Relaxed structures from a DFT study of interstitial O in amorphous InGaZnO4

They can include metastable forms and reference structures, such as a clean host or a free molecule. Learned potentials proposed many of the starting structures, and made any amorphous part.

A periodic cell (24 Ga, 24 In, 97 O and 24 Zn atoms, charge -1, net moment 1 μB), relaxed in HSE06:
169
Lattice="12.9342 0 0 0 12.9342 0 0 0 12.9342" pbc="T T T"
O 1.052 1.406 0.025
O 3.788 1.966 0.018
O 0.427 11.278 0.142
O 12.154 3.291 0.196
O 6.077 7.288 0.178
In 7.642 8.675 0.155
In 10.199 11.814 0.22
O 1.945 4.443 0.401
O 11.387 8.741 0.399
In 10.314 4.059 0.549
Zn 5.396 0.893 0.575
O 5.335 11.749 0.609
Zn 3.835 3.816 0.845
O 8.261 5.125 0.774
O 8.934 2.532 0.863
O 10.858 6.074 0.923
O 0.93 7.056 1.006
O 2.736 9.637 1.022
Zn 7.184 3.51 1.178
Zn 7.277 11.415 1.276
O 10.999 0.376 1.391
Zn 2.198 1.388 1.577
Zn 12.198 1.922 1.561
O 9.025 7.989 1.591
Ga 1.552 11.021 1.596
In 4.719 9.949 1.753
O 2.709 12.446 1.795
O 4.683 7.766 1.882
O 6.749 9.632 1.868
O 7.83 0.058 2.029
In 2.59 7.66 1.989
Ga 8.873 6.228 2.109
Zn 12.396 6.432 2.12
Ga 10.519 8.977 2.141
O 5.588 4.04 2.227
O 10.378 10.799 2.152
In 9.443 1.368 2.624
O 3.034 2.883 2.575
O 10.815 3.008 2.662
O 5.19 0.731 2.769
O 0.473 1.009 2.794
Zn 11.955 12.269 2.832
In 5.3 6.011 2.89
O 0.394 10.879 2.987
O 3.125 5.957 3.219
O 7.288 6.525 3.172
O 11.719 7.987 3.193
O 0.022 5.02 3.306
Ga 3.751 12.569 3.286
Zn 4.853 2.617 3.364
Zn 7.475 8.571 3.405
In 1.884 4.26 3.59
O 9.756 5.684 3.634
O 4.184 10.808 3.59
Ga 6.867 0.162 3.672
O 2.269 8.822 3.664
O 7.828 1.72 4.03
O 9.28 9.014 3.976
O 10.439 0.022 4.094
In 11.296 4.217 4.276
In 0.297 9.197 4.31
O 7.472 11.392 4.291
In 9.651 11.015 4.391
Ga 1.005 1.137 4.512
O 2.817 0.502 4.639
Zn 7.892 5.533 4.835
O 6.156 8.838 4.822
In 10.401 7.467 4.908
O 1.043 2.901 4.989
Ga 3.321 9.701 5
O 5.532 5.92 5.131
Zn 2.436 6.762 5.072
O 11.554 9.97 5.196
O 5.096 2.894 5.305
O 5.94 0.226 5.424
O 0.656 7.363 5.36
Ga 6.339 10.593 5.537
O 12.905 0.176 5.675
O 2.821 4.849 5.739
O 10.971 2.759 5.795
O 11.125 5.625 5.926
Ga 5.358 7.619 5.934
O 3.618 8.046 5.857
In 7.1 2.038 5.968
O 8.028 3.981 5.972
Ga 4.63 4.559 6.004
O 8.572 6.949 5.965
O 1.704 10.117 6.031
In 10.843 0.626 6.127
O 4.546 10.662 6.137
In 4.169 0.943 6.219
O 10.048 11.561 6.476
Zn 1.036 11.886 6.592
Ga 9.576 3.391 6.811
In 1.5 3.486 6.91
O 7.457 10.12 6.924
In 12.672 6.578 6.99
O 10.934 8.036 7.005
Ga 11.177 9.94 7.01
O 8.903 1.628 7.06
Zn 7.836 8.291 7.101
O 2.864 12.539 7.396
O 3.293 2.456 7.52
Zn 9.683 6.219 7.464
O 5.951 7.711 7.683
O 5.788 1.478 7.836
O 5.324 4.59 7.753
Ga 1.319 9.391 7.794
Ga 3.816 10.98 7.818
Zn 8.663 11.263 7.798
O 12.775 10.686 7.899
O 0.711 1.863 8.012
O 0.593 4.95 7.967
O 9.842 4.445 8.298
O 0.61 7.852 8.368
O 10.992 0.484 8.455
Ga 4.845 2.949 8.452
Zn 2.257 0.982 8.68
O 8.42 7.151 8.712
O 2.807 9.785 8.733
O 10.184 10.157 8.736
In 6.491 6.043 8.921
O 5.285 11.074 8.862
Zn 9.104 1.127 8.971
O 7.992 12.493 9.059
Zn 6.046 12.895 9.056
Ga 12.333 1.552 9.224
In 11.561 11.577 9.529
In 5.683 9.138 9.584
Zn 0.477 4.429 9.815
In 9.409 8.52 9.939
O 11.869 3.141 9.959
Ga 10.125 3.804 10.04
O 12.93 0.059 10.203
O 4.668 2.948 10.217
O 5.313 7.172 10.245
Zn 0.116 7.579 10.194
O 7.628 9.625 10.214
O 8.964 2.429 10.321
O 2.874 0.672 10.408
O 7.096 4.865 10.465
O 11.179 7.733 10.697
O 1.717 3.215 10.826
In 7.848 11.579 10.964
O 5.988 12.601 11.033
O 0.569 5.912 11.06
Ga 3.289 2.255 11.19
O 0.79 9.107 11.228
Zn 5.974 3.653 11.459
O 10.058 4.903 11.489
O 4.856 9.655 11.493
O 11.145 10.86 11.455
Zn 8.25 5.63 11.744
In 2.759 9.3 11.747
In 1.381 12.728 11.711
O 9.177 -0.001 11.751
O 8.85 7.519 11.833
O 2.913 11.376 11.761
Ga 4.725 11.514 11.755
Ga 4.798 6.6 11.917
Zn 8.408 1.719 12.082
O 3.073 7.23 12.223
Ga 12.441 9.839 12.297
O 4.771 4.871 12.431
Ga 10.669 7.219 12.406
Ga 0.864 3.19 12.451
Ga 1.604 6.067 12.526
O 6.567 2.259 12.69
O 8.357 10.598 12.786

A periodic cell (24 Ga, 24 In, 97 O and 24 Zn atoms, charge -2), relaxed in r2SCAN:
169
Lattice="12.9342 0 0 0 12.9342 0 0 0 12.9342" pbc="T T T"
O 1.03 1.401 0.034
O 3.785 1.94 0.031
In 7.649 8.659 0.102
O 0.41 11.259 0.112
O 12.128 3.284 0.171
In 10.221 11.791 0.191
O 11.459 8.611 0.273
O 1.947 4.417 0.446
Zn 5.414 0.874 0.567
In 10.286 4.06 0.588
O 5.337 11.752 0.636
Zn 3.861 3.805 0.846
O 8.303 5.075 0.845
O 8.928 2.49 0.861
O 10.875 6.07 0.934
O 0.945 7.05 1.01
O 2.72 9.64 1.012
Zn 7.182 3.488 1.193
Zn 7.285 11.388 1.297
O 11.008 0.356 1.38
Zn 12.202 1.913 1.537
Zn 2.208 1.391 1.562
Ga 1.542 11.009 1.577
O 9.01 8.028 1.661
O 6.757 9.605 1.837
In 4.717 9.913 1.78
O 2.695 12.445 1.775
Ga 10.622 8.917 1.94
O 7.809 0.067 1.996
In 2.588 7.661 2.027
O 4.636 7.801 2
Ga 8.881 6.25 2.13
Zn 12.403 6.428 2.103
O 10.401 10.729 2.113
O 5.58 4.039 2.219
In 9.44 1.349 2.622
O 3.042 2.857 2.578
O 10.818 2.993 2.661
O 5.178 0.741 2.769
O 0.463 1.014 2.789
Zn 11.96 12.268 2.825
In 5.288 6.039 2.874
O 0.383 10.89 2.973
O 7.291 6.526 3.189
O 11.702 8 3.165
O 0.001 5.017 3.29
O 3.097 5.929 3.258
Ga 3.733 12.573 3.273
Zn 4.856 2.623 3.369
Zn 7.473 8.582 3.393
In 1.864 4.244 3.562
O 9.767 5.684 3.648
O 4.195 10.828 3.612
Ga 6.848 0.158 3.655
O 2.246 8.87 3.675
O 7.816 1.711 4.032
O 10.443 0.011 4.075
O 9.169 9.014 4.187
O 7.457 11.391 4.247
In 11.289 4.214 4.286
In 0.278 9.199 4.306
In 9.66 10.99 4.363
Ga 0.989 1.142 4.513
O 2.795 0.494 4.64
O 6.115 8.865 4.8
Zn 7.832 5.532 4.851
In 10.364 7.455 4.898
O 1.012 2.912 4.993
Ga 3.314 9.71 5.011
O 5.533 5.918 5.133
Zn 2.417 6.743 5.085
O 11.575 10.041 5.196
O 5.082 2.884 5.309
O 0.626 7.335 5.325
O 5.931 0.193 5.428
Ga 6.32 10.622 5.521
O 12.892 0.191 5.69
O 10.959 2.762 5.816
O 2.811 4.853 5.782
Ga 5.346 7.632 5.918
O 3.592 8.041 5.862
In 7.09 2.026 5.982
O 8.012 3.978 5.972
Ga 4.624 4.561 6.009
O 11.1 5.613 5.954
O 8.542 6.91 6
O 1.695 10.129 6.046
In 10.82 0.632 6.139
In 4.152 0.929 6.227
O 4.528 10.673 6.166
O 10.02 11.585 6.476
Zn 1.021 11.893 6.594
Ga 9.562 3.413 6.832
In 1.482 3.507 6.923
O 7.41 10.15 6.939
In 12.649 6.592 6.997
O 10.937 8.062 6.991
Ga 11.165 9.966 7.003
O 8.889 1.645 7.094
Zn 7.837 8.323 7.065
O 2.835 12.549 7.418
O 3.272 2.453 7.54
Zn 9.664 6.236 7.492
O 5.96 7.726 7.656
O 5.775 1.469 7.835
O 5.331 4.58 7.753
Ga 1.332 9.416 7.808
Zn 8.632 11.293 7.791
O 12.773 10.703 7.913
Ga 3.818 11.004 7.854
O 0.673 1.894 8.04
O 0.56 4.962 8.002
O 9.812 4.47 8.325
O 0.686 7.837 8.338
O 10.971 0.521 8.474
Ga 4.836 2.949 8.457
Zn 2.219 1.002 8.694
O 8.413 7.196 8.709
O 10.168 10.189 8.718
O 2.813 9.802 8.771
In 6.501 6.054 8.919
O 5.277 11.102 8.918
Zn 9.098 1.171 9.017
O 7.98 12.534 9.056
Zn 6.03 12.923 9.091
Ga 12.295 1.604 9.265
In 11.546 11.609 9.53
In 5.684 9.117 9.573
Zn 0.46 4.44 9.845
In 9.46 8.537 9.938
O 11.827 3.199 10.004
Ga 10.072 3.908 10.097
O 12.906 0.102 10.235
O 4.712 2.91 10.229
O 5.182 7.149 10.152
Zn 0.209 7.547 10.157
O 7.632 9.626 10.204
O 2.88 0.677 10.403
O 8.966 2.48 10.368
O 7.157 4.869 10.459
O 11.258 7.612 10.531
O 1.725 3.219 10.831
In 7.861 11.575 10.953
O 0.595 5.904 11.111
O 6.005 12.631 11.069
Ga 3.307 2.26 11.199
O 0.842 9.101 11.167
Zn 6.019 3.672 11.45
O 11.137 10.792 11.42
O 10.036 5.05 11.534
O 4.921 9.636 11.539
O 9.236 0.008 11.689
In 2.808 9.269 11.748
O 2.94 11.36 11.741
In 1.398 12.718 11.71
O 8.999 7.588 11.813
Ga 4.755 11.503 11.776
Zn 7.995 5.839 11.903
Ga 4.907 6.601 11.921
Zn 8.404 1.692 12.089
Ga 10.739 6.954 12.206
Ga 12.471 9.79 12.24
O 3.153 7.215 12.279
O 4.732 4.836 12.387
Ga 0.857 3.194 12.456
Ga 1.678 6.056 12.556
O 6.566 2.256 12.687
O 6.48 7.025 12.737
O 8.371 10.615 12.786

A periodic cell (24 Ga, 24 In, 97 O and 24 Zn atoms, charge -2), relaxed in HSE06:
169
Lattice="12.9342 0 0 0 12.9342 0 0 0 12.9342" pbc="T T T"
O 1.035 1.401 0.024
O 3.78 1.953 0.024
In 7.665 8.65 0.127
O 0.432 11.255 0.115
O 12.121 3.278 0.179
In 10.203 11.79 0.196
O 11.461 8.623 0.284
O 1.94 4.422 0.428
Zn 5.398 0.888 0.574
In 10.282 4.065 0.56
O 5.327 11.746 0.641
Zn 3.848 3.812 0.837
O 8.307 5.082 0.841
O 8.934 2.501 0.861
O 10.89 6.061 0.915
O 0.969 7.035 1.025
O 2.736 9.64 1.029
Zn 7.179 3.501 1.19
Zn 7.267 11.391 1.276
O 10.992 0.349 1.383
Zn 2.187 1.391 1.57
Zn 12.174 1.915 1.554
Ga 1.552 11.011 1.582
O 9.021 8.012 1.662
O 6.753 9.599 1.84
In 4.723 9.897 1.797
O 2.688 12.452 1.794
O 7.818 0.045 2.02
O 4.627 7.787 2.021
Ga 10.623 8.919 1.956
Ga 8.871 6.241 2.136
Zn 12.407 6.418 2.104
In 2.587 7.66 2.051
O 10.397 10.727 2.099
O 5.57 4.052 2.225
In 9.433 1.347 2.618
O 3.025 2.87 2.58
O 10.8 2.989 2.674
O 5.18 0.743 2.77
O 0.457 1.028 2.799
Zn 11.949 12.257 2.821
In 5.28 6.034 2.895
O 0.379 10.88 2.961
O 7.283 6.513 3.187
O 11.703 7.995 3.172
O 12.929 5.001 3.302
O 3.087 5.924 3.275
Ga 3.743 12.573 3.276
Zn 4.84 2.629 3.367
Zn 7.484 8.573 3.396
In 1.857 4.246 3.571
O 9.766 5.686 3.647
O 4.184 10.823 3.602
Ga 6.853 0.159 3.665
O 2.235 8.875 3.676
O 7.824 1.709 4.029
O 10.433 0 4.08
O 9.195 9.019 4.161
In 11.273 4.214 4.282
In 0.272 9.2 4.301
O 7.454 11.398 4.279
In 9.656 10.992 4.379
Ga 0.999 1.15 4.514
O 2.805 0.5 4.638
O 6.133 8.844 4.806
Zn 7.84 5.529 4.855
In 10.362 7.453 4.896
O 1.053 2.911 5.007
Ga 3.311 9.711 5.006
O 5.524 5.914 5.136
Zn 2.422 6.74 5.107
O 11.59 10.062 5.192
O 5.08 2.898 5.309
O 0.635 7.349 5.332
O 5.927 0.239 5.422
Ga 6.337 10.585 5.529
O 12.899 0.209 5.693
O 10.951 2.757 5.804
O 2.816 4.862 5.811
O 3.605 8.049 5.85
O 11.109 5.621 5.945
Ga 5.349 7.623 5.921
In 7.091 2.028 5.97
O 8.015 3.965 5.968
Ga 4.623 4.561 6.022
O 8.553 6.91 5.992
O 1.702 10.135 6.041
In 10.825 0.628 6.128
O 4.543 10.668 6.146
In 4.155 0.948 6.221
O 10.032 11.583 6.481
Zn 1.023 11.895 6.585
Ga 9.559 3.394 6.828
In 1.492 3.509 6.934
O 7.441 10.131 6.93
In 12.654 6.597 6.983
O 10.943 8.071 6.962
Ga 11.175 9.969 6.996
O 8.887 1.634 7.08
Zn 7.841 8.301 7.087
O 2.856 12.552 7.403
O 3.281 2.456 7.534
Zn 9.665 6.218 7.481
O 5.968 7.707 7.651
O 5.775 1.468 7.84
O 5.334 4.577 7.761
Ga 1.326 9.418 7.796
Ga 3.822 10.995 7.826
Zn 8.647 11.272 7.804
O 12.775 10.708 7.906
O 0.563 4.969 7.985
O 0.688 1.907 8.055
O 9.814 4.452 8.315
O 0.656 7.853 8.329
O 10.982 0.518 8.474
Ga 4.841 2.944 8.459
Zn 2.234 0.993 8.684
O 8.423 7.18 8.713
O 2.806 9.81 8.739
O 10.191 10.178 8.727
In 6.487 6.058 8.926
O 5.282 11.077 8.884
Zn 9.099 1.159 9.004
O 7.989 12.519 9.063
Zn 6.039 12.897 9.076
Ga 12.303 1.6 9.264
In 11.554 11.607 9.525
In 5.688 9.127 9.592
Zn 0.465 4.446 9.836
In 9.456 8.528 9.934
O 11.828 3.196 9.993
Ga 10.075 3.896 10.09
O 5.183 7.167 10.143
O 12.908 0.093 10.229
O 4.684 2.917 10.225
Zn 0.206 7.563 10.161
O 7.643 9.635 10.17
O 2.859 0.68 10.409
O 8.976 2.466 10.36
O 7.132 4.881 10.46
O 11.252 7.63 10.547
O 1.71 3.219 10.837
In 7.852 11.567 10.954
O 0.619 5.917 11.096
O 5.996 12.597 11.057
Ga 3.287 2.26 11.197
O 0.844 9.103 11.191
Zn 5.988 3.678 11.446
O 11.156 10.828 11.432
O 10.023 5.039 11.521
O 4.897 9.641 11.528
In 1.389 12.719 11.709
O 9.197 12.928 11.721
O 9.001 7.601 11.815
In 2.798 9.278 11.78
O 2.931 11.365 11.751
Ga 4.743 11.498 11.788
Zn 8.003 5.846 11.89
Ga 4.908 6.616 11.913
Zn 8.4 1.701 12.089
Ga 10.738 6.985 12.222
Ga 12.469 9.803 12.249
O 3.155 7.227 12.27
O 4.731 4.861 12.393
Ga 0.848 3.192 12.46
Ga 1.687 6.064 12.548
O 6.56 2.267 12.691
O 6.482 7.054 12.71
O 8.356 10.6 12.778

A periodic cell (24 Ga, 24 In, 96 O and 24 Zn atoms), relaxed in r2SCAN:
168
Lattice="12.9342 0 0 0 12.9342 0 0 0 12.9342" pbc="T T T"
O 1.101 1.369 0.032
O 0.463 11.263 0.103
O 12.089 3.239 0.179
O 11.556 8.589 0.246
In 7.713 8.73 0.154
O 1.998 4.383 0.263
In 10.243 11.815 0.26
O 5.338 11.608 0.402
In 10.263 4.088 0.624
O 8.226 5.2 0.788
O 8.879 2.549 0.941
Zn 3.808 3.726 0.891
O 10.878 6.084 0.949
O 1.002 6.974 0.96
O 2.72 9.582 1.049
Zn 7.145 3.55 1.19
Zn 7.165 11.456 1.252
O 11.025 0.35 1.452
Zn 2.232 1.309 1.595
Zn 12.209 1.911 1.581
O 4.64 7.523 1.579
Ga 1.563 10.96 1.575
In 4.627 10.02 1.699
O 9.007 8.114 1.791
O 2.765 12.367 1.834
Ga 10.714 8.888 1.872
O 6.646 9.605 1.86
In 2.568 7.662 2.033
Ga 8.818 6.296 2.137
Zn 12.453 6.38 2.07
O 7.89 12.903 2.119
O 10.42 10.672 2.183
O 5.762 3.952 2.481
O 3.094 2.827 2.564
In 9.433 1.352 2.676
O 10.822 2.989 2.675
O 0.506 0.992 2.796
In 5.277 5.931 2.941
Zn 12.005 12.272 2.887
O 0.398 10.85 2.974
O 5.214 0.579 3.065
O 7.227 6.622 3.203
O 11.697 7.959 3.162
O 0.059 4.974 3.252
O 3.132 5.94 3.263
Zn 4.93 2.482 3.384
Zn 7.393 8.67 3.425
Ga 3.72 12.486 3.4
In 1.923 4.209 3.608
O 9.695 5.666 3.638
Ga 6.904 0.056 3.747
O 2.276 8.789 3.72
O 4.228 10.729 3.695
O 10.459 0.011 4.104
O 7.839 1.584 4.2
In 11.34 4.196 4.276
In 0.282 9.175 4.309
In 9.689 10.981 4.338
O 7.459 11.31 4.383
Ga 0.978 1.119 4.542
O 9.027 8.995 4.529
O 2.773 0.457 4.723
Zn 7.832 5.537 4.853
In 10.391 7.378 4.87
O 1.005 2.891 4.994
Zn 2.417 6.715 5.096
O 6.234 8.878 5.094
Ga 3.303 9.653 5.077
O 5.546 5.934 5.205
O 11.553 9.999 5.183
O 0.619 7.299 5.3
O 5.099 2.792 5.368
O 12.842 0.161 5.673
O 2.839 4.791 5.738
Ga 6.203 10.883 5.731
O 5.928 12.892 5.743
O 10.974 2.788 5.828
O 11.115 5.593 5.894
O 3.586 7.986 5.912
O 8.001 4.005 6.013
Ga 4.656 4.512 5.998
O 1.667 10.103 6.049
In 7.12 2.043 6.097
O 8.485 6.857 6.111
Ga 5.332 7.612 6.103
In 10.786 0.653 6.162
Zn 7.97 8.665 6.234
In 4.149 0.941 6.298
O 4.438 10.56 6.327
O 9.977 11.555 6.474
Zn 0.99 11.895 6.593
Ga 9.605 3.519 6.831
In 1.495 3.47 6.925
In 12.656 6.544 6.969
O 10.94 8.032 6.984
Ga 11.152 9.961 6.995
O 8.96 1.716 7.142
O 7.245 10.175 7.217
O 2.745 12.563 7.445
O 3.289 2.464 7.607
Zn 9.689 6.466 7.617
O 5.367 4.631 7.735
Ga 1.27 9.396 7.778
O 5.851 1.652 7.924
O 5.734 7.665 7.937
O 12.764 10.689 7.893
Zn 8.688 11.309 7.873
O 0.66 1.864 8.011
O 0.576 4.939 7.973
Ga 3.712 11.072 7.957
O 9.784 4.612 8.325
O 0.721 7.786 8.3
O 10.989 0.49 8.515
Ga 4.818 3.061 8.531
Zn 2.177 1.002 8.749
In 6.793 5.988 8.674
O 10.221 10.198 8.721
O 2.704 9.82 8.844
O 8.418 7.271 8.865
O 5.204 11.369 8.931
Zn 9.159 1.228 9.041
Zn 6.1 0.147 9.08
In 6.136 9.432 9.066
O 8.011 12.6 9.094
Ga 12.315 1.594 9.276
In 11.61 11.599 9.554
Zn 0.426 4.438 9.811
O 11.798 3.203 9.955
In 9.507 8.62 10.011
Ga 10.091 3.974 10.07
Zn 0.158 7.52 10.1
O 0.07 0.087 10.215
O 7.782 9.823 10.238
O 8.951 2.576 10.341
O 4.542 3.219 10.29
O 2.987 0.662 10.402
O 7.003 5.043 10.442
O 11.236 7.556 10.491
O 1.573 3.099 10.754
O 4.955 9.534 10.924
O 0.797 9.119 11.034
In 2.854 9.194 11.041
In 7.946 11.732 11.029
O 0.547 5.894 11.074
O 5.998 12.724 11.099
Ga 3.214 2.307 11.159
Zn 5.892 3.92 11.509
O 10.024 5.077 11.544
O 11.139 10.807 11.456
Ga 4.799 11.331 11.491
O 2.982 11.215 11.631
In 1.497 12.671 11.708
O 9.292 0.13 11.794
Zn 7.996 5.966 11.812
O 9.075 7.667 11.908
O 3.173 7.208 11.959
Zn 8.471 1.851 12.084
Ga 10.78 6.907 12.182
O 6.468 7.353 12.23
Ga 12.531 9.81 12.217
Ga 0.805 3.146 12.434
Ga 1.716 6.063 12.445
O 6.609 2.42 12.548
Ga 4.839 6.798 12.733
Zn 5.453 0.875 12.753
O 3.822 1.946 12.878
O 4.933 4.978 12.902
O 8.388 10.696 12.852
